Relaxed structures from a DFT study of an O vacancy near the interface of HfO2 on Si(001)

They can include metastable forms and reference structures, such as a clean host or a free molecule. Learned potentials proposed many of the starting structures, and made any amorphous part.

A periodic cell (H4Hf39O89Si104), relaxed in r2SCAN:
236
Lattice="10.8885 0 0 0 10.8885 0 -0.3885 -0.5417 31.6355" pbc="T T T"
O 1.311 9.335 0.161
O 1.195 4.137 0.266
Si 7.612 8.358 0.354
Si 0.146 10.473 0.382
Si 5.32 10.675 0.406
Si 2.416 3.068 0.518
Si 10.877 5.185 0.637
Si 7.433 3.168 0.703
Si 5.816 4.965 0.695
Si 2.374 8.204 0.679
Si 1.233 1.306 1.653
Si 9.304 9.466 1.663
Si 6.515 1.32 1.799
Si 9.296 4.017 1.893
Si 3.97 4.1 1.916
Si 6.684 6.777 1.879
Si 3.907 9.482 1.878
Si 1.133 6.734 1.97
Si 7.995 -0.031 3.082
Si 10.72 2.595 3.119
Si 2.535 0.008 3.164
Si 5.275 8.109 3.216
Si 10.609 8.145 3.182
Si 5.211 2.643 3.259
Si 2.583 5.431 3.267
Si 8.045 5.456 3.275
Si 9.344 1.294 4.514
Si 1.182 4.003 4.517
Si 1.141 9.513 4.505
Si 6.657 9.506 4.512
Si 3.867 1.305 4.611
Si 6.622 4.047 4.555
Si 3.906 6.794 4.617
Si 9.372 6.792 4.638
Si 5.283 -0.052 5.906
Si 10.686 -0.045 5.908
Si 2.518 2.684 5.94
Si 8 2.676 5.89
Si 5.265 5.402 5.94
Si 10.751 5.39 5.915
Si 2.509 8.161 5.908
Si 7.979 8.158 5.931
Si 1.154 1.321 7.276
Si 6.635 1.32 7.277
Si 3.895 4.044 7.303
Si 9.361 4.041 7.255
Si 1.196 6.764 7.296
Si 6.627 6.785 7.279
Si 3.902 9.492 7.263
Si 9.343 9.495 7.304
Si 2.543 -0.03 8.61
Si 5.271 2.677 8.649
Si 10.706 2.693 8.638
Si 8.008 5.419 8.604
Si 5.247 8.126 8.634
Si 7.983 -0.035 8.667
Si 2.552 5.411 8.678
Si 10.705 8.121 8.653
Si 3.88 1.314 10.001
Si 9.357 1.343 10.007
Si 1.174 4.037 10.028
Si 6.653 4.075 9.969
Si 9.348 6.747 10.016
Si 3.929 6.769 10.032
Si 1.207 9.494 9.981
Si 6.594 9.482 10.013
Si -0.135 -0.015 11.334
Si 8.013 2.744 11.341
Si 5.22 -0.044 11.376
Si 2.539 2.67 11.391
Si 5.301 5.391 11.374
Si 10.717 5.404 11.401
Si 2.558 8.145 11.362
Si 7.939 8.081 11.356
Si 6.577 1.421 12.622
Si 9.35 9.487 12.583
Si 3.932 4.027 12.725
Si 1.237 6.766 12.724
Si 1.191 1.316 12.792
Si 9.361 4.053 12.792
Si 6.619 6.722 12.806
Si 3.877 9.477 12.79
Si 7.985 0.04 13.806
Si 10.685 8.143 13.96
Si 5.269 2.69 14.133
Si 2.644 5.412 14.098
Si 5.215 8.077 14.146
Si 2.539 -0.038 14.196
Si -0.127 2.721 14.169
Si 7.994 5.365 14.205
Si 6.682 9.588 15.151
Si 9.24 1.313 15.3
Si 9.467 6.759 15.416
Si 1.115 9.412 15.437
Si 1.31 4.09 15.521
Si 3.962 1.298 15.567
Si 6.595 4.017 15.608
Si 3.921 6.716 15.651
Si 8.112 8.338 16.435
Si 10.32 10.595 16.565
Si 0.33 5.857 16.733
Si 1.977 7.611 16.67
Si 5.558 -0.019 16.751
Si 7.686 2.289 16.788
Si 2.912 2.96 16.891
Si 5.151 5.194 17.118
O 9.173 9.481 17.206
O 6.642 1.103 17.331
O 6.976 7.644 17.328
O 4.038 4.004 17.584
O 10.572 0.428 18.026
H 8.385 2.833 17.979
O 5.012 9.886 17.963
H 2.156 8.047 18.073
O -0.032 5.409 18.243
O 2.333 2.325 18.281
O 5.748 5.743 18.546
Hf 5.979 8.006 19.035
Hf 9.219 10.238 19.32
O 7.723 8.974 19.41
Hf 0.982 1.406 19.463
O 1.673 10.309 19.535
O 3.918 7.897 19.562
Hf 3.677 10.006 19.703
O 10.541 2.84 19.793
O 8.07 0.897 19.91
O 4.329 1.071 19.901
O 8.568 6.146 19.858
Hf 10.112 4.858 19.998
O 5.98 3.018 20.052
Hf 3.931 3.171 20.188
O 10.112 8.752 20.318
O 2.491 4.561 20.454
Hf 6.827 4.971 20.468
O 5.497 9.745 20.624
O 8.496 3.801 20.738
O 10.482 0.383 20.788
Hf 6.226 0.929 20.781
O 6.515 7.137 20.754
O 2.083 1.976 21.055
O 4.826 5.058 21.056
Hf 3.343 6.619 21.121
Hf 8.39 7.849 21.178
Hf 9.207 2.011 21.414
O 0.383 5.289 21.539
Hf 0.857 9.598 21.481
O 1.539 7.664 21.56
O 2.95 10.076 21.628
O 7.651 9.849 21.894
O 7.3 1.944 22.215
O 4.033 2.879 22.23
Hf 1.677 3.82 22.29
O 4.41 7.694 22.313
O 9.216 6.356 22.41
O 5.23 0.472 22.643
O -0.229 2.844 22.572
O 6.872 5.042 22.572
Hf 5.71 9.109 22.747
Hf 3.184 0.859 22.757
O 3.031 5.435 22.881
O 10.222 8.747 22.886
Hf 0.264 6.778 23.017
Hf 4.977 4.523 23.216
O 1.088 -0.22 23.255
O 7.415 7.918 23.265
O 9.241 0.766 23.397
O 2.031 2.259 23.665
Hf 8.636 9.762 23.718
Hf 7.999 5.992 23.99
Hf 0.218 1.499 24.108
Hf 6.77 1.502 24.126
O 0.915 5.068 24.06
O 1.715 7.731 24.339
O 5.983 3.292 24.432
O 6.676 10.361 24.41
O 3.287 -0.233 24.523
O 5.16 6.034 24.59
O 9.967 6.685 24.838
O 4.946 8.613 24.77
Hf 2.855 6.053 24.951
O 3.534 4.121 25.072
O 8.666 4.412 25.208
Hf 1.648 9.561 25.28
O 5.145 1.339 25.598
O 0.325 2.885 25.56
O 8.805 9.587 25.712
O 0.724 0.405 25.8
O 8.013 1.526 25.763
Hf -0.218 4.851 25.78
O 7.593 6.929 25.786
Hf 4.765 10.285 25.912
Hf 5.628 7.263 26.103
Hf 4.422 3.025 26.389
O 1.594 5.787 26.535
Hf 9.369 7.757 26.573
O 0.292 8.724 26.705
O 3.039 9.447 26.803
Hf 7.882 3.308 26.851
O 6.009 4.191 26.887
O 6.208 9.19 27.06
Hf 8.02 -0.138 27.327
Hf 0.522 1.839 27.376
O 2.557 2.682 27.362
O 9.854 3.401 27.38
O 9.967 6.012 27.493
O 4.491 0.308 27.944
O 9.826 0.506 27.856
O 7.116 1.697 28.02
O 6.172 6.734 28.096
Hf 2.532 6.761 28.113
O 8.89 8.895 28.215
O 1.44 0.227 28.547
O 3.783 5.29 28.591
O 7.887 4.328 28.735
Hf -0.074 9.713 28.673
O 4.788 2.954 28.774
Hf 3.097 9.947 28.837
Hf 5.933 4.885 28.872
Hf 10.217 4.658 29.018
O 1.613 8.502 29.008
O 0.603 2.985 29.115
Hf 2.578 3.649 29.138
O 1.303 5.386 29.118
O 4.276 8.303 29.1
O 6.925 -0.467 29.195
Hf 6.298 8.466 29.167
Hf 5.652 1.163 29.266
O 7.451 7.339 30.459
O 10.203 10.241 30.503
O 4.379 -0.125 30.597
O 2.819 2.443 30.736
O 5.35 4.873 30.779
H 7.257 2.291 30.858
O 9.822 5.155 30.898
H 2.64 6.988 31.159
O 6.029 8.969 31.544

A periodic cell (H4Hf39O89Si104), relaxed in r2SCAN:
236
Lattice="10.8885 0 0 0 10.8885 0 -0.3885 -0.5417 31.6355" pbc="T T T"
O 1.301 9.331 0.166
O 1.19 4.128 0.262
Si 7.609 8.352 0.352
Si 0.148 10.48 0.391
Si 5.314 10.665 0.412
Si 2.42 3.068 0.507
Si -0.009 5.182 0.642
Si 7.43 3.163 0.706
Si 5.809 4.958 0.699
Si 2.368 8.202 0.682
Si 1.24 1.307 1.656
Si 9.301 9.464 1.66
Si 6.511 1.314 1.8
Si 9.294 4.013 1.891
Si 3.966 4.094 1.918
Si 6.683 6.772 1.878
Si 3.901 9.476 1.884
Si 1.134 6.729 1.975
Si 7.992 -0.037 3.082
Si 10.721 2.593 3.119
Si 2.534 0.005 3.169
Si 5.273 8.103 3.217
Si 10.606 8.141 3.181
Si 5.207 2.636 3.261
Si 2.582 5.426 3.271
Si 8.043 5.45 3.274
Si 9.343 1.289 4.513
Si 1.18 3.999 4.52
Si 1.138 9.508 4.506
Si 6.654 9.501 4.513
Si 3.866 1.3 4.616
Si 6.619 4.041 4.554
Si 3.906 6.788 4.619
Si 9.37 6.788 4.638
Si 5.282 -0.057 5.909
Si 10.683 -0.049 5.908
Si 2.516 2.68 5.943
Si 7.998 2.671 5.89
Si 5.264 5.396 5.941
Si 10.748 5.386 5.916
Si 2.506 8.156 5.908
Si 7.976 8.153 5.932
Si 1.151 1.315 7.278
Si 6.634 1.315 7.277
Si 3.893 4.039 7.304
Si 9.359 4.036 7.255
Si 1.194 6.76 7.296
Si 6.625 6.779 7.28
Si 3.899 9.487 7.264
Si 9.341 9.489 7.304
Si 2.54 -0.036 8.611
Si 5.269 2.672 8.649
Si 10.703 2.688 8.638
Si 8.006 5.413 8.605
Si 5.245 8.12 8.634
Si 7.981 -0.04 8.668
Si 2.549 5.406 8.678
Si 10.702 8.116 8.653
Si 3.878 1.308 10.001
Si 9.354 1.338 10.008
Si 1.171 4.031 10.028
Si 6.651 4.069 9.97
Si 9.346 6.742 10.016
Si 3.926 6.764 10.033
Si 1.204 9.488 9.982
Si 6.591 9.476 10.013
Si -0.138 -0.02 11.334
Si 8.01 2.738 11.342
Si 5.218 -0.049 11.375
Si 2.536 2.664 11.39
Si 5.298 5.385 11.374
Si 10.714 5.398 11.4
Si 2.555 8.139 11.363
Si 7.937 8.076 11.355
Si 6.574 1.414 12.624
Si 9.346 9.482 12.583
Si 3.929 4.02 12.724
Si 1.233 6.759 12.724
Si 1.188 1.311 12.792
Si 9.358 4.047 12.792
Si 6.617 6.717 12.804
Si 3.875 9.473 12.789
Si 7.981 0.033 13.809
Si 10.681 8.137 13.958
Si 5.264 2.683 14.133
Si 2.64 5.403 14.096
Si 5.213 8.073 14.143
Si 2.536 -0.042 14.195
Si -0.131 2.715 14.169
Si 7.991 5.359 14.205
Si 6.677 9.582 15.155
Si 9.236 1.307 15.303
Si 9.463 6.755 15.414
Si 1.112 9.408 15.433
Si 1.306 4.081 15.52
Si 3.958 1.292 15.57
Si 6.59 4.011 15.607
Si 3.917 6.712 15.642
Si 8.109 8.334 16.438
Si 10.32 10.591 16.567
Si 0.332 5.855 16.724
Si 1.978 7.608 16.664
Si 5.552 -0.025 16.756
Si 7.681 2.283 16.789
Si 2.908 2.952 16.896
Si 5.142 5.193 17.109
O 9.172 9.476 17.207
O 6.637 1.097 17.331
O 6.976 7.643 17.336
O 4.029 4.007 17.576
O 10.579 0.419 18.028
H 8.381 2.827 17.978
O 5.005 9.884 17.971
H 2.159 8.041 18.067
O -0.024 5.408 18.235
O 2.345 2.317 18.294
O 5.735 5.746 18.535
Hf 5.971 7.994 19.041
Hf 9.218 10.229 19.32
O 7.708 8.979 19.419
Hf 0.986 1.395 19.471
O 1.667 10.292 19.549
O 3.907 7.889 19.573
Hf 3.673 9.999 19.713
O 10.562 2.832 19.788
O 8.074 0.893 19.905
O 4.325 1.059 19.932
O 8.576 6.143 19.863
O 5.97 3.005 20.048
Hf 10.114 4.849 19.983
Hf 3.929 3.166 20.2
O 10.102 8.744 20.32
O 2.474 4.56 20.48
Hf 6.828 4.948 20.453
O 5.482 9.725 20.638
O 8.5 3.769 20.673
O 10.478 0.376 20.792
Hf 6.235 0.902 20.794
O 6.512 7.119 20.753
O 4.813 5.059 21.044
O 2.078 1.969 21.073
Hf 3.326 6.617 21.129
Hf 8.376 7.841 21.184
Hf 9.202 2.004 21.404
Hf 0.855 9.586 21.488
O 0.346 5.28 21.554
O 1.515 7.649 21.57
O 2.948 10.067 21.643
O 7.612 9.894 21.905
O 7.302 1.937 22.218
O 4.03 2.889 22.235
Hf 1.672 3.822 22.299
O 4.412 7.668 22.331
O 9.143 6.354 22.437
O 6.901 4.93 22.508
O -0.223 2.833 22.564
O 5.228 0.474 22.654
Hf 3.184 0.866 22.757
Hf 5.689 9.111 22.76
O 3.041 5.454 22.914
O 10.189 8.752 22.87
Hf 0.174 6.773 23.01
Hf 5 4.541 23.204
O 1.086 -0.217 23.261
O 7.409 7.956 23.259
O 9.23 0.763 23.411
O 2.045 2.274 23.692
Hf 8.617 9.753 23.724
Hf 7.849 5.995 24.033
Hf 0.21 1.5 24.102
Hf 6.768 1.48 24.132
O 0.893 5.077 24.07
O 1.655 7.769 24.324
O 5.903 3.225 24.419
O 6.636 10.34 24.444
O 3.312 -0.242 24.517
O 5.724 5.991 24.511
O 4.922 8.544 24.787
O 9.956 6.687 24.853
Hf 2.705 6.091 24.953
O 3.663 4.3 25.071
O 8.605 4.43 25.244
Hf 1.657 9.587 25.282
O 0.28 2.896 25.541
O 5.157 1.315 25.647
O 8.826 9.622 25.718
O 0.751 0.433 25.8
O 8.003 1.526 25.777
Hf -0.287 4.859 25.782
O 7.655 7.021 25.856
Hf 4.78 10.257 25.92
Hf 5.678 7.235 26.104
Hf 4.454 3.051 26.344
O 1.538 5.784 26.549
Hf 9.414 7.783 26.583
O 0.328 8.767 26.714
O 3.046 9.437 26.807
Hf 7.894 3.289 26.891
O 6.035 4.178 26.891
O 6.21 9.161 27.072
Hf 8.038 -0.14 27.343
O 2.574 2.717 27.309
Hf 0.537 1.86 27.359
O 9.868 3.428 27.39
O 9.962 6.029 27.519
O 9.841 0.537 27.857
O 4.509 0.276 27.956
O 7.137 1.686 28.056
O 6.165 6.714 28.109
Hf 2.541 6.774 28.129
O 8.925 8.927 28.224
O 1.463 0.25 28.543
O 3.796 5.294 28.567
Hf -0.06 9.745 28.685
O 4.79 2.942 28.757
O 7.887 4.314 28.765
Hf 3.097 9.947 28.84
Hf 5.938 4.869 28.884
Hf 10.248 4.679 29.029
O 1.607 8.511 29.021
O 0.634 3.002 29.099
Hf 2.607 3.649 29.114
O 1.329 5.402 29.136
O 4.25 8.271 29.093
O 6.919 -0.487 29.204
Hf 6.273 8.452 29.17
Hf 5.655 1.149 29.272
O 7.443 7.334 30.456
O 10.219 10.275 30.514
O 4.372 -0.141 30.6
O 2.829 2.452 30.727
O 5.324 4.859 30.781
H 7.252 2.284 30.861
O 9.832 5.167 30.904
H 2.637 6.99 31.16
O 6.016 8.955 31.547

A periodic cell (H4Hf39O89Si104, charge +2), relaxed in HSE06:
236
Lattice="10.8885 0 0 0 10.8885 0 -0.3885 -0.5417 31.6355" pbc="T T T"
O 1.214 4.16 0.233
O 1.319 9.377 0.18
Si 0.164 10.522 0.415
Si 2.408 3.069 0.5
Si 7.661 8.379 0.452
Si 5.343 10.676 0.457
Si 0.021 5.225 0.573
Si 2.371 8.244 0.708
Si 7.463 3.181 0.776
Si 5.898 5.005 0.818
Si 1.245 1.342 1.688
Si 9.333 9.516 1.714
Si 6.539 1.325 1.838
Si 3.974 4.117 1.886
Si 9.338 4.078 1.884
Si 3.917 9.498 1.912
Si 1.135 6.75 1.965
Si 6.726 6.824 1.992
Si 8.014 -0.003 3.131
Si 10.738 2.647 3.132
Si 2.55 0.038 3.188
Si 10.633 8.166 3.202
Si 5.215 2.671 3.257
Si 2.597 5.448 3.256
Si 8.103 5.483 3.321
Si 5.285 8.149 3.275
Si 9.362 1.341 4.532
Si 1.204 4.036 4.531
Si 1.159 9.536 4.522
Si 3.884 1.338 4.628
Si 6.64 4.069 4.555
Si 3.906 6.808 4.629
Si 6.672 9.542 4.554
Si 9.409 6.826 4.679
Si 5.294 -0.016 5.93
Si 10.698 -0.016 5.913
Si 8.005 2.704 5.905
Si 5.278 5.42 5.941
Si 10.779 5.415 5.939
Si 2.517 8.18 5.922
Si 2.53 2.712 5.952
Si 7.994 8.182 5.955
Si 1.163 1.345 7.282
Si 6.645 1.35 7.294
Si 3.908 4.067 7.311
Si 9.371 4.068 7.261
Si 1.211 6.79 7.317
Si 6.634 6.803 7.284
Si 3.91 9.515 7.269
Si 9.355 9.525 7.315
Si 2.546 -0.012 8.612
Si 10.708 2.713 8.639
Si 8.013 5.439 8.607
Si 5.252 8.145 8.635
Si 7.989 -0.012 8.675
Si 5.276 2.7 8.659
Si 2.564 5.432 8.686
Si 10.71 8.145 8.659
Si 3.881 1.332 9.999
Si 9.36 1.366 10.01
Si 1.176 4.056 10.024
Si 6.658 4.096 9.972
Si 3.936 6.79 10.036
Si 9.35 6.768 10.014
Si 1.21 9.515 9.984
Si 6.595 9.501 10.011
Si -0.136 0.005 11.33
Si 8.011 2.761 11.34
Si 7.936 8.097 11.347
Si 5.217 -0.029 11.37
Si 2.534 2.684 11.382
Si 5.301 5.406 11.372
Si 10.715 5.419 11.393
Si 2.558 8.163 11.359
Si 6.568 1.437 12.614
Si 9.343 9.505 12.567
Si 3.927 4.038 12.711
Si 1.235 6.779 12.713
Si 1.187 1.334 12.785
Si 9.36 4.069 12.785
Si 6.617 6.738 12.795
Si 3.873 9.496 12.784
Si 7.973 0.05 13.789
Si 10.678 8.159 13.934
Si 5.252 2.699 14.123
Si 2.635 5.416 14.08
Si 5.208 8.087 14.129
Si 2.53 -0.021 14.186
Si -0.134 2.732 14.159
Si 7.984 5.377 14.19
Si 6.667 9.601 15.137
Si 9.225 1.323 15.28
Si 9.457 6.779 15.383
Si 1.103 9.424 15.412
Si 1.301 4.103 15.509
Si 3.947 1.309 15.569
Si 6.58 4.026 15.588
Si 3.909 6.723 15.621
Si 8.105 8.354 16.407
Si 10.305 10.603 16.538
Si 1.968 7.621 16.634
Si 5.545 -0.012 16.742
Si 0.315 5.88 16.69
Si 7.664 2.291 16.757
Si 2.902 2.982 16.89
Si 5.136 5.208 17.087
O 9.157 9.497 17.201
O 6.626 1.108 17.326
O 6.982 7.67 17.327
O 4.029 4.023 17.611
O 10.56 0.434 18.011
H 8.36 2.832 17.952
H 2.158 8.055 18.039
O 5.009 9.896 17.985
O -0.073 5.44 18.203
O 2.349 2.375 18.324
O 5.731 5.774 18.521
Hf 5.96 8.026 18.994
Hf 9.188 10.249 19.285
Hf 0.941 1.414 19.434
O 7.679 8.997 19.419
O 1.643 10.323 19.542
O 3.896 7.916 19.604
Hf 3.641 10.02 19.686
O 10.515 2.851 19.781
O 8.503 6.171 19.841
O 8.033 0.896 19.914
O 4.26 1.082 19.934
Hf 10.054 4.868 19.919
O 5.895 3.022 20.045
Hf 3.841 3.189 20.087
O 10.063 8.773 20.312
O 2.436 4.633 20.426
Hf 6.779 4.993 20.394
O 8.434 3.789 20.625
O 5.44 9.765 20.66
O 10.447 0.399 20.767
Hf 6.183 0.989 20.758
O 6.444 7.184 20.776
O 2.029 2.014 21.045
O 4.767 5.099 20.983
Hf 3.23 6.574 21.014
Hf 8.344 7.851 21.15
Hf 9.163 2.035 21.36
O 0.295 5.282 21.486
O 1.478 7.652 21.541
Hf 0.816 9.591 21.459
O 2.922 10.058 21.62
O 7.579 9.858 21.92
O 7.276 1.949 22.218
O 3.968 2.934 22.168
Hf 1.609 3.842 22.298
O 9.113 6.38 22.404
O 6.837 4.981 22.477
O 4.263 7.595 22.536
O 5.201 0.519 22.62
O -0.258 2.811 22.554
Hf 3.151 0.877 22.7
Hf 5.668 9.147 22.694
O 2.939 5.52 22.802
O 10.188 8.765 22.885
Hf 0.169 6.725 22.996
Hf 4.94 4.521 23.075
O 1.088 -0.199 23.233
O 7.347 7.963 23.286
O 9.198 0.749 23.441
O 2.047 2.281 23.682
Hf 8.607 9.739 23.709
O 0.712 4.994 23.982
Hf 7.779 6.048 23.976
Hf 6.679 1.447 24.105
Hf 0.198 1.479 24.058
O 5.8 3.234 24.338
O 1.731 7.778 24.34
O 3.338 -0.297 24.446
Hf 3.482 6.785 24.415
O 6.524 10.288 24.391
O 5.668 6.085 24.519
O 9.883 6.677 24.774
O 3.668 4.628 24.885
O 4.775 8.446 24.89
O 8.474 4.344 25.15
Hf 1.676 9.635 25.283
O 0.297 2.857 25.527
O 5.04 1.344 25.556
Hf 10.373 4.722 25.578
O 8.793 9.57 25.705
O 0.748 0.439 25.776
O 7.852 1.447 25.796
O 7.699 6.939 25.92
Hf 4.765 10.292 25.932
Hf 4.362 3.211 26.014
Hf 5.812 7.254 26.3
Hf 9.513 7.783 26.533
O 3.63 6.805 26.572
O 0.378 8.765 26.694
O 3.043 9.594 26.827
Hf 7.795 3.228 26.933
O 5.888 4.072 26.972
O 6.23 9.157 27.061
Hf 0.505 1.847 27.342
O 2.737 2.838 27.274
O 9.795 3.356 27.323
O 10.216 5.946 27.267
Hf 8.05 -0.181 27.368
O 9.869 0.511 27.83
O 4.614 0.316 27.992
O 7.234 1.666 28.153
O 6.166 6.716 28.239
O 9.01 8.877 28.201
Hf 2.841 6.911 28.414
O 1.477 0.31 28.534
O 7.946 4.384 28.67
Hf -0.025 9.755 28.718
O 1.44 5.457 28.829
Hf 10.319 4.683 28.896
O 3.912 5.317 28.934
Hf 3.137 10.089 28.872
O 0.684 3.072 28.988
Hf 5.98 4.811 29.045
O 1.684 8.597 29.04
Hf 2.704 3.645 29.12
O 4.924 2.958 29.21
O 4.267 8.338 29.165
O 7.01 10.351 29.22
Hf 6.34 8.458 29.333
Hf 5.741 1.155 29.376
O 7.557 7.405 30.545
O 10.254 10.298 30.517
O 4.431 -0.13 30.62
O 2.727 2.38 30.683
O 9.976 5.191 30.768
H 7.29 2.333 30.92
O 5.65 5.034 30.94
H 2.618 7.038 31.152
O 6.032 8.947 31.564

A periodic cell (H4Hf39O89Si104, charge +1, net moment 1 μB), relaxed in HSE06:
236
Lattice="10.8885 0 0 0 10.8885 0 -0.3885 -0.5417 31.6355" pbc="T T T"
O 1.279 9.342 0.184
O 1.166 4.119 0.271
Si 7.596 8.356 0.366
Si 0.138 10.498 0.424
Si 5.305 10.668 0.422
Si 2.399 3.07 0.528
Si 7.407 3.173 0.732
Si 5.785 4.962 0.71
Si 10.865 5.176 0.66
Si 2.344 8.219 0.711
Si 1.229 1.315 1.687
Si 9.285 9.471 1.673
Si 6.496 1.316 1.816
Si 9.279 4.015 1.91
Si 3.948 4.096 1.931
Si 6.665 6.775 1.883
Si 3.888 9.487 1.899
Si 1.116 6.73 1.987
Si 7.978 -0.033 3.095
Si 10.706 2.598 3.139
Si 2.526 0.012 3.189
Si 5.26 8.107 3.225
Si 10.589 8.144 3.19
Si 5.189 2.638 3.27
Si 2.567 5.431 3.282
Si 8.026 5.456 3.281
Si 9.33 1.29 4.524
Si 1.167 4.004 4.53
Si 1.126 9.509 4.512
Si 6.642 9.503 4.52
Si 3.856 1.305 4.633
Si 6.606 4.043 4.557
Si 3.894 6.792 4.626
Si 9.354 6.792 4.646
Si 5.273 -0.055 5.916
Si 10.673 -0.049 5.913
Si 7.985 2.675 5.893
Si 5.253 5.397 5.944
Si 10.736 5.391 5.92
Si 2.495 8.158 5.912
Si 7.964 8.157 5.938
Si 2.504 2.685 5.951
Si 1.141 1.316 7.28
Si 6.625 1.317 7.279
Si 3.884 4.042 7.308
Si 9.348 4.037 7.255
Si 1.184 6.762 7.298
Si 6.615 6.779 7.28
Si 3.889 9.488 7.265
Si 9.332 9.491 7.307
Si 2.532 -0.035 8.609
Si 5.261 2.673 8.648
Si 10.693 2.69 8.635
Si 7.998 5.414 8.602
Si 5.236 8.121 8.631
Si 7.974 -0.037 8.666
Si 2.541 5.409 8.677
Si 10.695 8.118 8.652
Si 3.872 1.308 9.995
Si 9.348 1.339 10.005
Si 1.164 4.032 10.021
Si 6.645 4.069 9.965
Si 9.34 6.742 10.01
Si 3.92 6.765 10.029
Si 1.198 9.489 9.979
Si 6.584 9.478 10.005
Si 10.746 -0.018 11.327
Si 8.007 2.74 11.335
Si 7.931 8.076 11.342
Si 5.213 -0.049 11.366
Si 2.529 2.663 11.377
Si 5.293 5.385 11.366
Si 10.71 5.398 11.391
Si 2.551 8.141 11.356
Si 6.571 1.414 12.611
Si 9.34 9.48 12.569
Si 3.924 4.017 12.709
Si 1.232 6.757 12.712
Si 1.186 1.312 12.781
Si 9.358 4.048 12.783
Si 6.615 6.717 12.791
Si 3.873 9.474 12.779
Si 7.979 0.032 13.792
Si 10.68 8.137 13.938
Si 5.261 2.682 14.115
Si 2.637 5.398 14.08
Si 5.213 8.071 14.127
Si 2.535 -0.04 14.181
Si -0.129 2.716 14.156
Si 7.991 5.363 14.188
Si 6.677 9.581 15.141
Si 9.238 1.305 15.282
Si 9.468 6.757 15.395
Si 1.111 9.405 15.409
Si 1.31 4.08 15.51
Si 3.961 1.291 15.554
Si 6.588 4.012 15.581
Si 3.916 6.705 15.617
Si 8.124 8.343 16.417
Si 10.326 10.592 16.548
Si 1.979 7.603 16.633
Si 5.556 -0.023 16.741
Si 0.332 5.855 16.706
Si 7.678 2.282 16.754
Si 2.921 2.955 16.882
Si 5.147 5.192 17.086
O 9.179 9.485 17.202
O 6.64 1.1 17.308
O 7.002 7.662 17.335
O 4.042 4.006 17.568
H 8.376 2.826 17.945
O 10.598 0.416 18.016
H 2.174 8.039 18.034
O 5.019 9.899 17.98
O -0.031 5.418 18.221
O 2.369 2.32 18.289
O 5.744 5.75 18.513
Hf 5.98 8.003 19.012
Hf 9.231 10.236 19.303
Hf 0.996 1.403 19.445
O 7.713 8.992 19.43
O 3.918 7.903 19.576
O 1.686 10.31 19.557
Hf 3.692 10.013 19.715
O 10.588 2.848 19.801
O 8.092 0.893 19.918
O 8.59 6.152 19.874
O 4.341 1.069 19.964
Hf 10.132 4.862 19.971
O 5.981 3.011 20.063
Hf 3.949 3.175 20.185
O 10.1 8.767 20.334
Hf 6.837 4.955 20.433
O 2.498 4.58 20.474
O 8.516 3.78 20.655
O 6.514 7.12 20.726
O 5.484 9.734 20.66
O 10.497 0.392 20.776
Hf 6.255 0.901 20.808
O 4.83 5.07 21.047
O 2.092 1.989 21.063
Hf 3.346 6.627 21.111
Hf 8.365 7.848 21.158
Hf 9.218 2.018 21.391
Hf 0.868 9.61 21.48
O 0.361 5.285 21.565
O 1.524 7.664 21.568
O 2.957 10.081 21.645
O 7.594 9.914 21.93
O 7.325 1.935 22.232
O 4.034 2.914 22.231
Hf 1.688 3.814 22.263
O 4.42 7.658 22.344
O 9.164 6.382 22.43
O 6.92 4.938 22.502
O -0.208 2.847 22.566
O 5.238 0.492 22.671
Hf 3.193 0.885 22.744
Hf 5.686 9.113 22.764
O 3.055 5.448 22.908
O 10.214 8.775 22.889
Hf 0.18 6.804 22.991
Hf 5.027 4.555 23.2
O 7.413 7.958 23.246
O 1.114 -0.185 23.258
O 9.265 0.758 23.413
O 2.065 2.295 23.69
Hf 8.625 9.763 23.716
Hf 7.879 6.005 24.009
Hf 0.227 1.523 24.094
Hf 6.732 1.47 24.125
O 0.941 5.123 24.107
O 1.673 7.803 24.317
O 5.879 3.215 24.421
O 3.341 -0.248 24.513
O 5.798 5.977 24.533
O 6.62 10.323 24.46
O 4.917 8.496 24.833
Hf 2.665 6.094 24.876
O 9.983 6.685 24.855
O 3.711 4.386 25.124
O 8.625 4.443 25.249
Hf 1.677 9.625 25.268
O 0.296 2.923 25.546
O 5.145 1.311 25.665
O 8.841 9.627 25.717
O 0.77 0.462 25.794
O 7.98 1.519 25.772
Hf -0.303 4.869 25.799
O 7.719 7.062 25.84
Hf 4.795 10.237 25.925
Hf 5.804 7.232 26.117
Hf 4.451 3.053 26.353
O 1.588 5.885 26.566
Hf 9.49 7.826 26.579
O 0.361 8.801 26.713
O 3.062 9.4 26.797
Hf 7.888 3.268 26.883
O 6.042 4.164 26.908
O 6.237 9.144 27.084
Hf 8.05 -0.144 27.347
O 2.581 2.723 27.321
Hf 0.548 1.871 27.353
O 9.852 3.426 27.381
O 10.005 6.033 27.526
O 9.85 0.553 27.859
O 4.526 0.246 27.961
O 7.154 1.679 28.072
O 6.137 6.706 28.115
Hf 2.421 6.748 28.248
O 8.967 8.943 28.219
O 1.478 0.257 28.534
O 3.779 5.29 28.501
Hf -0.065 9.79 28.729
O 4.792 2.929 28.763
O 7.902 4.33 28.763
Hf 3.104 9.942 28.832
Hf 5.925 4.852 28.899
Hf 10.169 4.666 29.042
O 1.585 8.52 29.043
O 0.634 3.052 29.066
Hf 2.612 3.643 29.136
O 4.221 8.258 29.113
O 1.326 5.427 29.232
Hf 6.243 8.451 29.203
O 6.924 10.387 29.2
Hf 5.669 1.13 29.282
O 7.417 7.339 30.463
O 10.227 10.317 30.542
O 4.381 -0.146 30.593
O 2.799 2.452 30.738
O 5.286 4.839 30.778
H 7.221 2.293 30.881
O 9.816 5.151 30.916
H 2.615 7.016 31.183
O 6.003 8.957 31.544
